Relaxed structures from a DFT study of Pb on Se's site in free-standing monolayer 2H-WSe2

They can include metastable forms and reference structures, such as a clean host or a free molecule. Learned potentials proposed many of the starting structures, and made any amorphous part.

A slab (PbSe71W36, charge +2), relaxed in r2SCAN+rVV10:
108
Lattice="19.7951 0 0 -9.8975 17.143 0 0 0 19" pbc="T T F"
Se 0 1.904 7.293
Se 16.5 1.928 7.449
Se 8.271 16.18 7.45
Se 3.297 1.928 7.451
Se 6.598 1.914 7.512
Se 9.898 1.911 7.522
Se 13.198 1.914 7.511
Se -1.669 4.747 7.45
Se 1.67 4.748 7.45
Se 4.958 4.767 7.511
Se 8.251 4.765 7.524
Se 11.545 4.765 7.524
Se 14.838 4.767 7.51
Se -3.307 7.613 7.511
Se 0 7.619 7.498
Se 3.308 7.613 7.512
Se 6.603 7.619 7.525
Se 9.898 7.619 7.53
Se 13.193 7.619 7.524
Se -4.954 10.473 7.522
Se -1.653 10.474 7.511
Se 1.654 10.474 7.511
Se 4.955 10.473 7.523
Se 8.25 10.472 7.525
Se 11.546 10.472 7.524
Se -6.607 13.329 7.512
Se -3.302 13.331 7.511
Se 0 13.333 7.515
Se 3.303 13.331 7.511
Se 6.608 13.329 7.511
Se 9.898 13.323 7.51
Se -8.27 16.18 7.451
Se -4.948 16.19 7.499
Se -1.649 16.194 7.511
Se 1.649 16.194 7.511
Se 4.949 16.19 7.498
W 0 0.114 9.048
W -1.55 2.799 9.048
W 1.55 2.8 9.048
W 3.256 0.024 9.122
W 16.54 0.024 9.121
W 0 5.664 9.121
W 6.59 0.007 9.172
W 9.898 0.002 9.182
W 13.206 0.007 9.171
W 4.926 2.86 9.166
W 8.242 2.86 9.189
W 11.554 2.859 9.188
W 14.871 2.859 9.165
W 3.291 5.693 9.166
W 6.599 5.714 9.19
W 9.898 5.713 9.196
W 13.196 5.714 9.189
W 16.505 5.692 9.165
W -1.652 8.56 9.171
W 1.652 8.56 9.172
W 4.949 8.565 9.189
W 8.248 8.571 9.196
W 11.548 8.571 9.196
W 14.847 8.564 9.188
W -3.301 11.427 9.182
W 0 11.422 9.177
W 3.301 11.427 9.182
W 6.604 11.432 9.189
W 9.898 11.427 9.189
W 13.192 11.432 9.189
W -4.959 14.289 9.172
W -1.655 14.289 9.178
W 1.655 14.289 9.177
W 4.96 14.289 9.171
W 8.263 14.304 9.166
W 11.533 14.304 9.166
Se 3.204 1.899 10.784
Se 6.575 1.904 10.841
Se 13.222 1.904 10.84
Se 16.593 1.899 10.783
Se -1.597 4.68 10.783
Se 1.597 4.682 10.784
Se 4.937 4.755 10.841
Se 14.858 4.754 10.84
Se -3.287 7.597 10.841
Se 0 7.576 10.813
Se 3.287 7.598 10.841
Se -1.648 10.466 10.843
Se 1.648 10.466 10.843
Se -3.307 13.339 10.843
Se 0 13.333 10.841
Se 3.307 13.34 10.843
Se 9.898 13.346 10.841
Se -6.61 13.354 10.841
Se 6.611 13.354 10.841
Se -4.986 16.211 10.813
Se -1.659 16.194 10.843
Se 1.66 16.194 10.843
Se 4.987 16.212 10.813
Se -8.292 16.276 10.784
Se 8.293 16.276 10.783
Se 9.898 1.903 10.852
Se 8.245 4.759 10.86
Se 11.552 4.758 10.86
Se 6.595 7.617 10.86
Se 9.898 7.618 10.863
Se 13.202 7.617 10.86
Se -4.947 10.476 10.852
Se 4.948 10.477 10.852
Se 8.248 10.48 10.86
Se 11.548 10.48 10.86
Pb 0.012 1.912 11.707

A slab (PbSe71W36, net moment 2 μB), relaxed in r2SCAN+rVV10:
108
Lattice="19.7951 0 0 -9.8975 17.143 0 0 0 19" pbc="T T F"
Se 0.002 1.904 7.456
Se 3.302 1.908 7.502
Se 6.598 1.907 7.531
Se 9.897 1.906 7.535
Se 13.197 1.907 7.528
Se 16.496 1.908 7.498
Se -1.653 4.762 7.499
Se 1.654 4.761 7.501
Se 4.951 4.762 7.53
Se 8.248 4.762 7.536
Se 11.547 4.762 7.535
Se 14.845 4.763 7.527
Se -3.301 7.618 7.528
Se 0.001 7.619 7.525
Se 3.302 7.617 7.53
Se 6.599 7.619 7.537
Se 9.897 7.619 7.538
Se 13.196 7.619 7.535
Se -4.95 10.475 7.535
Se -1.65 10.476 7.53
Se 1.651 10.476 7.53
Se 4.951 10.475 7.535
Se 8.248 10.475 7.536
Se 11.548 10.476 7.536
Se -6.599 13.332 7.53
Se -3.299 13.332 7.531
Se 0 13.333 7.532
Se 3.3 13.332 7.53
Se 6.601 13.332 7.529
Se 9.899 13.331 7.529
Se -8.249 16.186 7.501
Se -4.948 16.19 7.526
Se -1.649 16.191 7.531
Se 1.649 16.191 7.53
Se 4.949 16.19 7.524
Se 8.252 16.187 7.5
W 0.002 0.041 9.134
W -1.612 2.835 9.134
W 1.614 2.836 9.135
W 3.285 0.008 9.175
W 6.597 0.001 9.194
W 9.898 0 9.197
W 13.2 0.001 9.191
W 16.512 0.009 9.172
W 4.939 2.856 9.188
W 8.245 2.856 9.2
W 11.551 2.856 9.199
W 14.857 2.856 9.184
W -3.294 5.706 9.185
W 0 5.697 9.173
W 3.294 5.705 9.187
W 6.597 5.713 9.2
W 9.898 5.713 9.202
W 13.199 5.713 9.198
W -4.946 8.569 9.199
W -1.649 8.568 9.192
W 1.65 8.569 9.193
W 4.947 8.569 9.2
W 8.248 8.571 9.203
W 11.548 8.571 9.202
W -6.599 11.431 9.2
W -3.298 11.428 9.198
W 0.001 11.427 9.196
W 3.3 11.429 9.197
W 6.6 11.431 9.2
W 9.897 11.43 9.199
W -8.251 14.294 9.187
W -4.95 14.286 9.194
W -1.65 14.286 9.196
W 1.652 14.286 9.195
W 4.952 14.287 9.191
W 8.254 14.294 9.186
Se 3.254 1.902 10.838
Se 16.542 1.902 10.835
Se -1.625 4.723 10.836
Se 1.624 4.723 10.837
Se 0 7.603 10.847
Se -8.268 16.23 10.838
Se -4.961 16.198 10.849
Se 4.964 16.198 10.846
Se 8.269 16.231 10.835
Se 6.586 1.904 10.859
Se 9.899 1.904 10.863
Se 13.21 1.904 10.856
Se 4.941 4.757 10.857
Se 8.246 4.76 10.866
Se 11.55 4.76 10.865
Se 14.855 4.756 10.854
Se -3.292 7.607 10.857
Se 3.292 7.608 10.858
Se 6.596 7.618 10.866
Se 9.898 7.619 10.867
Se 13.2 7.617 10.865
Se -4.947 10.476 10.863
Se -1.648 10.472 10.86
Se 1.65 10.473 10.86
Se 4.948 10.477 10.864
Se 8.248 10.479 10.866
Se 11.548 10.479 10.866
Se -6.604 13.344 10.859
Se -3.301 13.335 10.861
Se 0.001 13.333 10.86
Se 3.303 13.336 10.86
Se 6.605 13.345 10.857
Se 9.898 13.343 10.856
Se -1.652 16.192 10.861
Se 1.654 16.192 10.859
Pb 0.002 1.904 11.544

A slab (PbSe71W36), relaxed in r2SCAN+rVV10:
108
Lattice="19.7951 0 0 -9.8975 17.143 0 0 0 19" pbc="T T F"
Se -0.004 1.868 7.434
Se 3.246 1.915 7.547
Se 16.546 1.916 7.545
Se -1.661 4.781 7.485
Se 1.659 4.774 7.49
Se -3.305 7.626 7.53
Se 3.305 7.623 7.534
Se 0.001 7.65 7.51
Se -4.948 10.473 7.538
Se -1.65 10.494 7.529
Se 1.654 10.493 7.531
Se 4.95 10.472 7.541
Se 8.245 10.456 7.543
Se 11.549 10.456 7.541
Se -6.593 13.319 7.531
Se -3.297 13.342 7.539
Se 3.302 13.343 7.542
Se 6.596 13.321 7.534
Se 9.897 13.303 7.521
Se 0.003 13.351 7.544
Se -8.241 16.158 7.499
Se -4.952 16.196 7.538
Se 4.958 16.198 7.543
Se 8.246 16.162 7.504
Se 6.576 1.912 7.565
Se 9.898 1.911 7.573
Se 13.218 1.912 7.565
Se 4.941 4.75 7.554
Se 8.243 4.752 7.57
Se 11.55 4.752 7.569
Se 14.851 4.752 7.551
Se 6.597 7.604 7.553
Se 9.896 7.6 7.558
Se 13.197 7.606 7.55
Se -1.651 16.205 7.558
Se 1.656 16.206 7.559
W -1.496 2.923 9.134
W 1.486 2.91 9.137
W -9.887 17.135 9.142
W 6.582 0.002 9.22
W 9.899 0.004 9.228
W 13.216 0.004 9.221
W 4.907 2.856 9.217
W 8.234 2.852 9.236
W 11.561 2.853 9.236
W 14.886 2.859 9.216
W -3.281 5.717 9.194
W -0.003 5.726 9.159
W 3.279 5.713 9.197
W 6.585 5.707 9.225
W 9.897 5.704 9.232
W 13.208 5.709 9.223
W -4.946 8.57 9.206
W -1.65 8.584 9.187
W 1.65 8.583 9.189
W 4.945 8.568 9.209
W 8.245 8.559 9.217
W 11.55 8.56 9.216
W -3.3 11.434 9.2
W 0.002 11.439 9.199
W 3.302 11.434 9.203
W 6.599 11.421 9.205
W 9.898 11.41 9.201
W 13.197 11.42 9.202
W -4.953 14.287 9.2
W -1.652 14.292 9.212
W 1.655 14.293 9.213
W 4.958 14.289 9.204
W 8.258 14.268 9.183
W 11.541 14.267 9.181
W -6.637 17.112 9.186
W 6.642 17.12 9.189
Se 3.157 1.903 10.819
Se 16.636 1.912 10.821
Se -0.001 7.626 10.841
Se -8.274 16.181 10.849
Se 8.285 16.187 10.848
Se 6.558 1.902 10.889
Se 9.898 1.904 10.897
Se 13.238 1.905 10.889
Se -1.597 4.774 10.853
Se 1.59 4.767 10.853
Se 4.915 4.757 10.879
Se 8.236 4.758 10.895
Se 11.558 4.759 10.895
Se 14.878 4.761 10.877
Se -3.285 7.622 10.86
Se 3.284 7.619 10.863
Se 6.588 7.616 10.883
Se 9.898 7.615 10.887
Se 13.207 7.618 10.881
Se -4.945 10.477 10.868
Se -1.648 10.481 10.86
Se 1.649 10.481 10.862
Se 4.947 10.477 10.871
Se 8.247 10.47 10.873
Se 11.55 10.47 10.872
Se -6.606 13.332 10.859
Se -3.306 13.337 10.869
Se 0.001 13.337 10.872
Se 3.309 13.338 10.872
Se 6.61 13.334 10.863
Se 9.899 13.32 10.855
Se -4.977 16.192 10.866
Se -1.659 16.192 10.883
Se 1.662 16.193 10.885
Se 4.982 16.196 10.868
Pb -0.002 1.81 11.566

A slab (PbSe71W36, charge +1, net moment 1 μB), relaxed in r2SCAN+rVV10:
108
Lattice="19.7951 0 0 -9.8975 17.143 0 0 0 19" pbc="T T F"
Se -0.023 1.905 7.372
Se 3.294 1.92 7.483
Se 6.597 1.913 7.531
Se 9.895 1.91 7.541
Se 13.192 1.911 7.529
Se 16.487 1.918 7.478
Se 1.653 4.731 7.503
Se -1.67 4.776 7.462
Se 4.946 4.763 7.543
Se 11.534 4.765 7.541
Se 14.829 4.769 7.515
Se -3.308 7.627 7.516
Se 0.005 7.621 7.519
Se 3.304 7.605 7.547
Se 13.184 7.623 7.534
Se -4.952 10.476 7.528
Se -1.644 10.477 7.525
Se 1.661 10.473 7.541
Se 11.539 10.473 7.539
Se -6.599 13.323 7.517
Se -3.291 13.329 7.52
Se 0.011 13.332 7.534
Se 3.311 13.331 7.545
Se 6.611 13.334 7.547
Se 9.892 13.325 7.531
Se -8.25 16.17 7.464
Se -4.935 16.185 7.505
Se -1.64 16.192 7.527
Se 1.656 16.192 7.536
Se 4.957 16.192 7.531
Se 8.272 16.196 7.499
Se 8.241 4.765 7.55
Se 6.594 7.617 7.559
Se 9.886 7.619 7.553
Se 4.955 10.471 7.559
Se 8.243 10.473 7.555
W 3.278 0.002 9.142
W 0.071 0.086 9.093
W 1.558 2.756 9.1
W -1.602 2.863 9.09
W 6.598 0.001 9.185
W 9.901 0.001 9.2
W 13.208 0.008 9.196
W 16.527 0.031 9.161
W 4.927 2.85 9.19
W 8.241 2.856 9.209
W 11.549 2.86 9.205
W 14.858 2.867 9.176
W -0.021 5.682 9.153
W 3.282 5.685 9.201
W 6.59 5.709 9.22
W 9.892 5.713 9.217
W 13.191 5.718 9.197
W 16.493 5.709 9.168
W -1.652 8.565 9.184
W 1.648 8.56 9.201
W 4.943 8.562 9.224
W 8.243 8.571 9.225
W 11.543 8.573 9.21
W 14.843 8.57 9.193
W -6.6 11.43 9.195
W -3.298 11.427 9.189
W 0.003 11.424 9.198
W 3.303 11.428 9.215
W 6.604 11.435 9.223
W 9.899 11.43 9.21
W -8.247 14.295 9.176
W -4.949 14.283 9.177
W -1.647 14.286 9.191
W 1.658 14.288 9.204
W 4.962 14.294 9.206
W 8.269 14.307 9.194
Se 3.227 1.873 10.817
Se 16.563 1.925 10.814
Se -1.637 4.727 10.818
Se 1.58 4.668 10.81
Se 14.853 4.764 10.847
Se -3.296 7.607 10.847
Se -0.009 7.587 10.84
Se -6.598 13.346 10.848
Se -8.247 16.234 10.82
Se -4.967 16.196 10.829
Se 4.983 16.216 10.848
Se 8.314 16.284 10.81
Se 6.578 1.895 10.86
Se 9.898 1.903 10.87
Se 13.219 1.912 10.858
Se 4.929 4.743 10.871
Se 8.242 4.754 10.882
Se 11.551 4.761 10.873
Se 3.279 7.592 10.874
Se 6.591 7.612 10.89
Se 9.899 7.618 10.884
Se 13.201 7.62 10.867
Se -4.946 10.477 10.858
Se -1.651 10.467 10.856
Se 1.645 10.467 10.87
Se 4.948 10.476 10.885
Se 8.252 10.482 10.886
Se 11.553 10.481 10.873
Se -3.302 13.335 10.851
Se 0 13.333 10.861
Se 3.308 13.342 10.873
Se 6.618 13.361 10.873
Se 9.91 13.35 10.86
Se -1.654 16.19 10.857
Se 1.66 16.197 10.865
Pb -0.04 1.905 11.628

A slab (PbSe71W36), relaxed in HSE06:
108
Lattice="19.7233 0 0 -9.8616 17.0809 0 0 0 19" pbc="T T F"
Se -0.002 1.863 7.436
Se 3.233 1.91 7.541
Se 16.489 1.91 7.54
Se 4.924 4.733 7.544
Se 14.798 4.734 7.543
Se -1.655 4.761 7.478
Se 1.654 4.758 7.481
Se -3.293 7.597 7.521
Se 0 7.624 7.498
Se 3.293 7.596 7.522
Se 6.573 7.577 7.54
Se 9.861 7.573 7.546
Se 13.15 7.578 7.539
Se -4.931 10.435 7.527
Se 4.931 10.435 7.529
Se 8.215 10.419 7.531
Se 11.508 10.419 7.53
Se -1.646 10.457 7.518
Se 1.647 10.456 7.519
Se -6.57 13.272 7.521
Se -3.287 13.295 7.529
Se 0.001 13.304 7.531
Se 3.289 13.296 7.53
Se 6.571 13.273 7.523
Se 9.861 13.256 7.512
Se -8.214 16.101 7.496
Se -4.938 16.139 7.531
Se -1.647 16.148 7.547
Se 1.649 16.148 7.547
Se 4.94 16.14 7.533
Se 8.216 16.103 7.498
Se 6.551 1.906 7.555
Se 9.861 1.905 7.56
Se 13.172 1.906 7.554
Se 8.213 4.735 7.557
Se 11.509 4.735 7.556
W -1.492 2.912 9.127
W 1.487 2.906 9.128
W -0.001 5.709 9.146
W -9.856 17.07 9.137
W 6.557 0.004 9.206
W 9.862 0.005 9.212
W 13.167 0.004 9.207
W 4.89 2.848 9.205
W 8.204 2.843 9.22
W 11.519 2.843 9.22
W 14.832 2.849 9.204
W -3.269 5.696 9.182
W 3.268 5.695 9.184
W 6.562 5.688 9.21
W 9.861 5.684 9.216
W 13.161 5.688 9.209
W -4.928 8.539 9.192
W 4.928 8.538 9.193
W 8.215 8.529 9.201
W 11.508 8.529 9.201
W -1.644 8.554 9.172
W 1.644 8.553 9.173
W -3.289 11.393 9.186
W 0 11.398 9.183
W 3.289 11.393 9.187
W 6.574 11.38 9.19
W 9.862 11.369 9.187
W 13.149 11.379 9.188
W -4.937 14.236 9.187
W -1.647 14.241 9.196
W 1.648 14.242 9.197
W 4.938 14.237 9.189
W 8.227 14.215 9.171
W 11.497 14.214 9.17
W -6.614 17.053 9.177
W 6.616 17.057 9.178
Se 3.151 1.899 10.808
Se 16.571 1.904 10.808
Se -1.589 4.761 10.838
Se 1.585 4.759 10.838
Se -3.273 7.595 10.843
Se 0 7.601 10.823
Se 3.272 7.594 10.844
Se -1.642 10.444 10.842
Se 1.642 10.444 10.842
Se -6.582 13.283 10.843
Se 6.584 13.284 10.845
Se 9.862 13.269 10.84
Se -8.244 16.119 10.837
Se 8.249 16.121 10.836
Se 6.536 1.897 10.872
Se 9.862 1.898 10.877
Se 13.187 1.898 10.872
Se 4.899 4.744 10.863
Se 8.207 4.742 10.876
Se 11.516 4.742 10.876
Se 14.823 4.745 10.861
Se 6.564 7.59 10.864
Se 9.862 7.588 10.867
Se 13.159 7.591 10.863
Se -4.928 10.439 10.85
Se 4.928 10.439 10.851
Se 8.216 10.432 10.854
Se 11.507 10.432 10.854
Se -3.294 13.289 10.851
Se 0 13.289 10.853
Se 3.295 13.289 10.852
Se -4.959 16.134 10.85
Se -1.653 16.134 10.865
Se 1.654 16.135 10.865
Se 4.961 16.135 10.851
Pb -0.002 1.801 11.564

A slab (PbSe71W36), relaxed in HSE06:
108
Lattice="19.7233 0 0 -9.8616 17.0809 0 0 0 19" pbc="T T F"
Se 0.002 1.9 7.45
Se 3.293 1.902 7.485
Se 6.577 1.9 7.517
Se 9.863 1.9 7.524
Se 13.151 1.902 7.52
Se 16.437 1.904 7.497
Se -1.65 4.739 7.499
Se 1.648 4.745 7.487
Se 4.934 4.747 7.516
Se 8.22 4.746 7.525
Se 11.506 4.746 7.527
Se 14.79 4.746 7.521
Se -3.29 7.588 7.523
Se -0.001 7.59 7.515
Se 3.29 7.591 7.517
Se 6.576 7.593 7.525
Se 9.863 7.592 7.529
Se 13.148 7.592 7.529
Se -4.933 10.437 7.528
Se -1.645 10.437 7.521
Se 1.644 10.438 7.519
Se 4.933 10.438 7.524
Se 8.219 10.439 7.527
Se 11.505 10.438 7.528
Se -6.578 13.284 7.521
Se -3.288 13.283 7.521
Se -0.001 13.284 7.52
Se 3.288 13.284 7.519
Se 6.579 13.285 7.519
Se 9.862 13.283 7.52
Se -8.225 16.128 7.494
Se -4.932 16.131 7.515
Se -1.643 16.132 7.519
Se 1.643 16.133 7.519
Se 4.93 16.132 7.512
Se 8.223 16.132 7.494
W 0.002 0.048 9.127
W -1.602 2.82 9.132
W 1.619 2.827 9.117
W 3.27 0.009 9.159
W 6.572 0.002 9.177
W 9.861 0 9.182
W 13.152 0.001 9.177
W 16.445 0.008 9.16
W 4.923 2.846 9.17
W 8.216 2.847 9.184
W 11.508 2.846 9.186
W 14.802 2.848 9.176
W -0.003 5.675 9.161
W 3.283 5.686 9.17
W 6.574 5.693 9.184
W 9.862 5.693 9.189
W 13.15 5.693 9.188
W 16.44 5.684 9.178
W -4.929 8.538 9.189
W -1.643 8.537 9.18
W 1.644 8.536 9.178
W 4.929 8.538 9.184
W 8.218 8.541 9.189
W 11.506 8.541 9.191
W -6.576 11.39 9.188
W -3.287 11.387 9.185
W 0 11.385 9.181
W 3.287 11.387 9.182
W 6.576 11.391 9.186
W 9.862 11.39 9.188
W -8.223 14.243 9.176
W -4.933 14.236 9.179
W -1.645 14.234 9.181
W 1.645 14.234 9.18
W 4.933 14.236 9.177
W 8.224 14.243 9.174
Se 3.248 1.896 10.819
Se 6.563 1.898 10.839
Se 9.861 1.896 10.845
Se 13.161 1.896 10.841
Se 16.477 1.891 10.823
Se -1.619 4.708 10.825
Se 1.622 4.707 10.818
Se 4.923 4.74 10.836
Se 8.215 4.743 10.847
Se 11.507 4.742 10.85
Se 14.799 4.739 10.843
Se -3.28 7.581 10.844
Se 0.001 7.575 10.83
Se 3.281 7.58 10.839
Se 6.571 7.59 10.847
Se -4.93 10.439 10.848
Se -1.642 10.434 10.843
Se 1.643 10.434 10.841
Se 4.93 10.439 10.845
Se 8.217 10.442 10.849
Se -6.58 13.297 10.843
Se -3.29 13.288 10.843
Se 0 13.285 10.842
Se 3.29 13.287 10.841
Se 6.58 13.298 10.84
Se 9.861 13.295 10.842
Se -4.944 16.141 10.829
Se -1.647 16.133 10.841
Se 1.647 16.133 10.841
Se 4.942 16.138 10.831
Se -8.236 16.172 10.823
Se 8.235 16.174 10.82
Se 9.861 7.591 10.851
Se 13.151 7.59 10.851
Se 11.505 10.442 10.851
Pb -0.019 1.896 11.55

A slab (PbSe71W36, charge -1, net moment 1 μB), relaxed in r2SCAN+rVV10:
108
Lattice="19.7951 0 0 -9.8975 17.143 0 0 0 19" pbc="T T F"
Se -0.002 1.889 7.515
Se 3.277 1.903 7.542
Se 16.518 1.906 7.542
Se -1.651 4.781 7.512
Se 1.646 4.773 7.517
Se 4.942 4.755 7.548
Se 14.849 4.758 7.545
Se -3.3 7.626 7.536
Se 0.001 7.636 7.527
Se 3.299 7.621 7.54
Se 13.198 7.613 7.547
Se -4.947 10.475 7.541
Se -1.648 10.487 7.537
Se 1.651 10.486 7.539
Se 4.948 10.474 7.545
Se 8.245 10.467 7.545
Se 11.549 10.467 7.543
Se -6.592 13.326 7.536
Se -3.295 13.337 7.541
Se 0.002 13.342 7.545
Se 3.299 13.338 7.545
Se 6.595 13.328 7.539
Se 9.898 13.319 7.532
Se -8.236 16.171 7.518
Se -4.949 16.192 7.541
Se 4.956 16.195 7.546
Se 8.245 16.178 7.525
Se 6.589 1.905 7.552
Se 9.897 1.906 7.558
Se 13.206 1.906 7.552
Se 8.244 4.756 7.557
Se 11.548 4.756 7.556
Se 6.595 7.612 7.55
Se 9.896 7.61 7.552
Se -1.649 16.196 7.551
Se 1.653 16.196 7.552
W 6.594 -0.001 9.213
W 9.899 0 9.218
W 13.204 0 9.214
W -1.587 2.896 9.172
W 1.582 2.877 9.173
W 4.93 2.853 9.208
W 8.241 2.852 9.221
W 11.554 2.853 9.22
W 14.863 2.857 9.206
W -3.291 5.72 9.196
W -0.005 5.728 9.187
W 3.287 5.715 9.2
W 6.59 5.709 9.216
W 9.897 5.709 9.219
W 13.203 5.711 9.213
W -4.946 8.572 9.206
W -1.649 8.581 9.198
W 1.648 8.58 9.2
W 4.945 8.57 9.21
W 8.245 8.565 9.214
W 11.549 8.566 9.212
W -6.596 11.425 9.205
W -3.298 11.432 9.205
W 0.001 11.435 9.205
W 3.299 11.432 9.208
W 6.597 11.426 9.208
W 9.898 11.42 9.204
W -4.947 14.285 9.204
W -1.649 14.288 9.211
W 1.652 14.289 9.212
W 4.951 14.287 9.207
W 8.25 14.277 9.192
W 11.549 14.275 9.191
W -9.881 17.13 9.173
W -6.615 17.122 9.198
W 6.619 17.132 9.202
Se 3.231 1.901 10.849
Se 16.563 1.912 10.849
Se 6.577 1.902 10.879
Se 9.898 1.903 10.884
Se 13.219 1.904 10.879
Se -1.623 4.765 10.865
Se 1.613 4.756 10.863
Se 4.928 4.756 10.872
Se 8.241 4.758 10.882
Se 11.554 4.759 10.881
Se 14.864 4.76 10.868
Se -3.291 7.619 10.865
Se -0.001 7.626 10.859
Se 3.288 7.616 10.868
Se 6.591 7.616 10.877
Se 9.898 7.617 10.879
Se 13.203 7.618 10.875
Se -4.946 10.477 10.87
Se -1.649 10.48 10.868
Se 1.649 10.479 10.869
Se 4.947 10.477 10.873
Se 8.247 10.475 10.872
Se 11.549 10.475 10.871
Se -6.6 13.334 10.865
Se -3.301 13.335 10.871
Se 0.001 13.335 10.874
Se 3.304 13.336 10.874
Se 6.605 13.337 10.868
Se 9.899 13.33 10.859
Se -8.26 16.188 10.864
Se -4.96 16.189 10.868
Se -1.653 16.19 10.878
Se 1.656 16.192 10.879
Se 4.965 16.193 10.87
Se 8.275 16.196 10.86
Pb -0.006 1.868 11.488

A slab (PbSe71W36, charge -1, net moment 1 μB), relaxed in HSE06:
108
Lattice="19.7233 0 0 -9.8616 17.0809 0 0 0 19" pbc="T T F"
Se -0.003 1.883 7.522
Se 3.263 1.896 7.541
Se 6.564 1.899 7.547
Se 13.159 1.899 7.547
Se 16.46 1.9 7.542
Se 4.924 4.738 7.544
Se 8.214 4.739 7.55
Se 11.506 4.739 7.549
Se 14.796 4.74 7.541
Se -1.645 4.764 7.512
Se 1.64 4.756 7.516
Se -3.288 7.598 7.532
Se 0 7.609 7.523
Se 3.287 7.593 7.535
Se 6.571 7.584 7.543
Se 9.86 7.583 7.545
Se 13.15 7.586 7.541
Se -4.929 10.438 7.535
Se -1.643 10.449 7.532
Se 1.646 10.448 7.533
Se 4.93 10.437 7.539
Se 8.215 10.429 7.539
Se 11.507 10.429 7.537
Se -6.568 13.278 7.532
Se -3.284 13.29 7.536
Se 0.002 13.294 7.539
Se 3.289 13.291 7.539
Se 6.572 13.28 7.535
Se 9.862 13.271 7.529
Se -8.208 16.113 7.519
Se -4.934 16.135 7.539
Se -1.644 16.138 7.545
Se 1.648 16.138 7.545
Se 4.941 16.138 7.543
Se 8.216 16.12 7.525
Se 9.862 1.9 7.551
W 6.57 -0.001 9.205
W 9.863 0 9.208
W 13.157 0.001 9.206
W 4.913 2.843 9.202
W 8.211 2.842 9.211
W 11.511 2.843 9.21
W 14.808 2.848 9.2
W -1.585 2.888 9.171
W 1.581 2.87 9.17
W -3.28 5.7 9.19
W -0.006 5.711 9.181
W 3.276 5.695 9.194
W 6.566 5.689 9.206
W 9.86 5.688 9.208
W 13.154 5.691 9.204
W -4.928 8.542 9.197
W 1.643 8.55 9.191
W 4.927 8.54 9.2
W 8.215 8.534 9.203
W 11.507 8.535 9.201
W -1.643 8.551 9.19
W -6.572 11.383 9.196
W -3.286 11.391 9.196
W 0.001 11.394 9.195
W 3.288 11.392 9.198
W 6.573 11.384 9.199
W 9.862 11.377 9.195
W -4.929 14.232 9.196
W -1.643 14.237 9.201
W 1.646 14.238 9.202
W 4.933 14.235 9.199
W 8.22 14.224 9.187
W 11.508 14.221 9.185
W -9.847 17.063 9.174
W -6.592 17.061 9.195
W 6.596 17.07 9.198
Se 3.225 1.894 10.843
Se 16.497 1.906 10.843
Se -0.001 7.601 10.848
Se 9.864 13.279 10.849
Se 6.555 1.895 10.867
Se 9.862 1.897 10.869
Se 13.168 1.898 10.867
Se 1.609 4.745 10.854
Se 4.912 4.74 10.861
Se 8.212 4.742 10.868
Se 11.511 4.743 10.867
Se 14.808 4.745 10.858
Se -1.619 4.754 10.858
Se -3.28 7.594 10.854
Se 3.277 7.591 10.856
Se 6.568 7.589 10.864
Se 9.861 7.589 10.864
Se 13.154 7.591 10.862
Se -4.928 10.439 10.857
Se -1.642 10.443 10.855
Se 1.643 10.443 10.856
Se 4.929 10.439 10.86
Se 8.217 10.435 10.859
Se 11.507 10.435 10.858
Se -6.575 13.284 10.854
Se -3.288 13.287 10.859
Se 0.001 13.288 10.861
Se 3.291 13.288 10.861
Se 6.58 13.286 10.857
Se -8.228 16.123 10.858
Se -4.941 16.13 10.858
Se -1.646 16.132 10.865
Se 1.649 16.133 10.866
Se 4.946 16.134 10.859
Se 8.242 16.13 10.855
Pb -0.009 1.859 11.488
